Relaxed structures: P-6m2 WC(10-10) on Pm-3m NiAl(111)

5 cells of WC(10-10) on 3 of NiAl(111), with [1-213] along [10-1]; the film is strained by +3.9% and −0.8% in the plane and −1.0% along its normal. The learned potential PET-MAD placed the film on the substrate, for up to three pairs of terminations. DFT then relaxed up to 6 Å on each side of the interface, with the rest of the substrate held and the rest of the film rigid, and the same atoms of each slab alone.

The interface (21 Al, 25 C, 21 Ni and 25 W atoms), relaxed in r2SCAN+rVV10:
92
Lattice="4.0408 0 0 -2.0204 10.4982 0 0 0 35.84" pbc="T T F"
Al 2.017 1.165 6.641
Al -0.004 4.665 6.641
Al 2.017 8.164 6.641
Ni 4.039 -0.001 7.451
Ni 2.019 3.498 7.451
Ni -0.002 6.998 7.451
Al -0.004 2.331 8.142
Al 2.017 5.831 8.142
Al -0.004 9.33 8.142
Ni 2.016 1.164 9.076
Ni -0.004 4.664 9.076
Ni 2.016 8.163 9.076
Al 2.019 3.498 9.873
Al -0.002 6.997 9.873
Al 2.019 10.497 9.873
Ni -0.002 2.331 10.685
Ni 2.018 5.831 10.685
Ni -0.002 9.33 10.685
Al 2.018 1.165 11.523
Al -0.002 4.664 11.523
Al 2.018 8.164 11.523
Ni 2.027 3.502 12.34
Ni -2.015 10.496 12.344
Ni -0.014 6.984 12.376
Al 0.007 2.338 13.134
Al 2.014 5.826 13.185
Al 0.008 9.316 13.156
Ni 2.04 1.166 13.955
Ni 2.032 8.157 14.031
Ni -0.015 4.659 14.072
Al 2.004 3.519 14.771
Al 0.006 6.975 14.811
Al -2 10.471 14.783
Ni -0.028 2.341 15.544
Ni 0.047 9.277 15.601
Ni 2.033 5.838 15.669
Al 1.968 1.07 16.402
Al 2.079 8.303 16.705
Al -0.006 4.587 16.762
Ni 3.975 0.312 17.126
Ni 2.013 3.233 17.059
Ni 0.047 6.967 17.13
C 0.984 1.591 18.512
C 3.008 3.77 18.592
C 0.916 5.871 18.601
C -1.02 7.9 18.589
C 1.036 10.035 18.644
W 3.004 1.635 19.29
W 0.984 3.75 19.333
W -1.053 5.852 19.352
W 0.979 7.935 19.366
W -1.021 10.028 19.354
C 2.003 0.597 20.994
C -0.033 2.684 20.987
C 1.972 4.786 21.013
C -0.035 6.886 21.023
C 2.013 8.996 21.025
W -0.019 0.592 21.834
W 1.989 2.69 21.832
W -0.04 4.794 21.839
W 1.99 6.89 21.847
W -0.017 8.988 21.849
C 0.983 1.64 23.509
C 3.004 3.74 23.509
C 0.983 5.84 23.509
C -1.037 7.939 23.509
C 0.983 10.039 23.509
W 3.001 1.643 24.339
W 0.981 3.743 24.339
W -1.039 5.843 24.339
W 0.981 7.942 24.339
W -1.039 10.042 24.339
C 1.99 0.591 25.996
C -0.031 2.691 25.996
C 1.99 4.79 25.996
C -0.031 6.89 25.996
C 1.99 8.99 25.996
W -0.03 0.596 26.844
W 1.99 2.695 26.844
W -0.03 4.795 26.844
W 1.99 6.894 26.844
W -0.03 8.994 26.844
C 0.979 1.645 28.544
C 3 3.744 28.544
C 0.979 5.844 28.544
C -1.041 7.944 28.544
C 0.979 10.043 28.544
W 3.001 1.646 29.243
W 0.981 3.746 29.243
W -1.04 5.846 29.243
W 0.981 7.945 29.243
W -1.04 10.045 29.243

The strained slab of P-6m2 WC(10-10) alone (25 C and 25 W atoms), relaxed in r2SCAN+rVV10:
50
Lattice="4.0408 0 0 -2.0204 10.4982 0 0 0 24" pbc="T T F"
C 0.997 1.649 6.748
C 3.017 3.748 6.748
C 0.997 5.848 6.748
C -1.024 7.948 6.747
C 0.997 10.047 6.748
W 3.017 1.649 7.334
W 0.997 3.748 7.334
W -1.024 5.848 7.333
W 0.997 7.948 7.333
W -1.024 10.047 7.333
C 2.007 0.599 9.034
C -0.013 2.698 9.033
C 2.007 4.798 9.033
C -0.013 6.898 9.033
C 2.007 8.997 9.033
W -0.013 0.599 9.852
W 2.007 2.698 9.853
W -0.013 4.798 9.852
W 2.007 6.898 9.852
W -0.013 8.997 9.852
C 0.998 1.647 11.519
C 3.018 3.747 11.519
C 0.998 5.846 11.519
C -1.022 7.946 11.519
C 0.998 10.046 11.519
W 3.016 1.65 12.349
W 0.996 3.75 12.349
W -1.025 5.849 12.349
W 0.996 7.949 12.349
W -1.025 10.049 12.349
C 2.005 0.598 14.005
C -0.016 2.698 14.005
C 2.005 4.797 14.005
C -0.016 6.897 14.005
C 2.005 8.996 14.005
W -0.015 0.602 14.854
W 2.005 2.702 14.854
W -0.015 4.801 14.854
W 2.005 6.901 14.854
W -0.015 9.001 14.854
C 0.994 1.651 16.554
C 3.014 3.751 16.554
C 0.994 5.851 16.554
C -1.026 7.95 16.554
C 0.994 10.05 16.554
W 3.016 1.653 17.253
W 0.995 3.753 17.253
W -1.025 5.852 17.253
W 0.995 7.952 17.253
W -1.025 10.052 17.253

The interface (21 Al, 25 C, 21 Ni and 25 W atoms), relaxed in r2SCAN+rVV10:
92
Lattice="4.0408 0 0 -2.0204 10.4982 0 0 0 35.84" pbc="T T F"
Ni 0.001 2.332 6.659
Ni 2.022 5.831 6.659
Ni 0.001 9.331 6.659
Al 2.02 1.166 7.172
Al 0 4.665 7.172
Al 2.02 8.165 7.172
Ni 0.001 0 8.007
Ni 2.021 3.499 8.007
Ni 0.001 6.998 8.007
Al -0.001 2.332 8.915
Al 2.019 5.832 8.915
Al -0.001 9.331 8.915
Ni 2.018 1.165 9.707
Ni -0.002 4.664 9.707
Ni 2.018 8.164 9.707
Al 4.04 -0.001 10.501
Al 2.02 3.499 10.501
Al -0.001 6.998 10.501
Ni 0.001 2.333 11.352
Ni 2.022 5.833 11.352
Ni 0.001 9.332 11.352
Al -0.003 4.696 12.137
Al 2.023 1.148 12.184
Al 2.023 8.164 12.176
Ni 2.012 3.529 12.96
Ni 0.002 7.007 13.118
Ni -2 10.473 13.069
Al -0.006 2.319 13.745
Al 2.012 5.858 13.832
Al 0.017 9.334 13.926
Ni -0.03 4.659 14.553
Ni 2.053 8.15 14.628
Ni 2.006 1.176 14.701
Al 1.991 3.607 15.371
Al 0.034 6.956 15.599
Al 2.014 10.487 15.572
Ni -0.026 2.382 16.079
Al 0.005 4.506 16.932
Al 1.989 1.533 17.03
Ni 2.065 5.83 17.012
Al 2.039 8.197 17.004
Ni -0.004 9.664 16.977
C 3.046 2.631 18.463
C 1.093 0.495 18.578
C 1.039 4.816 18.587
C -1.069 6.835 18.567
C 1.005 8.958 18.584
W 3.071 0.513 19.333
W 1.017 2.655 19.283
W 3.018 4.775 19.334
W 1.003 6.845 19.34
W -0.978 8.947 19.363
C 0.027 1.604 20.974
C 2.027 3.684 20.974
C 0.003 5.798 21.002
C 2.021 7.891 21.007
C 0.028 10.002 21.014
W 2.041 1.598 21.811
W 0.014 3.691 21.817
W 2.025 5.798 21.828
W 0.007 7.897 21.837
W 2.039 9.998 21.831
C 1.025 0.546 23.492
C 3.045 2.645 23.492
C 1.025 4.745 23.492
C -0.996 6.845 23.492
C 1.025 8.944 23.492
W 3.043 0.549 24.321
W 1.022 2.648 24.321
W 3.043 4.748 24.321
W 1.022 6.848 24.321
W -0.998 8.947 24.321
C 0.011 1.596 25.978
C 2.031 3.696 25.978
C 0.011 5.795 25.978
C 2.031 7.895 25.978
C 0.011 9.995 25.978
W 2.032 1.6 26.826
W 0.011 3.7 26.826
W 2.032 5.8 26.826
W 0.011 7.899 26.826
W 2.032 9.999 26.826
C 1.021 0.55 28.526
C 3.041 2.65 28.526
C 1.021 4.749 28.526
C -1 6.849 28.526
C 1.021 8.948 28.526
W 3.042 0.552 29.225
W 1.022 2.651 29.225
W 3.042 4.751 29.225
W 1.022 6.851 29.225
W -0.998 8.95 29.225
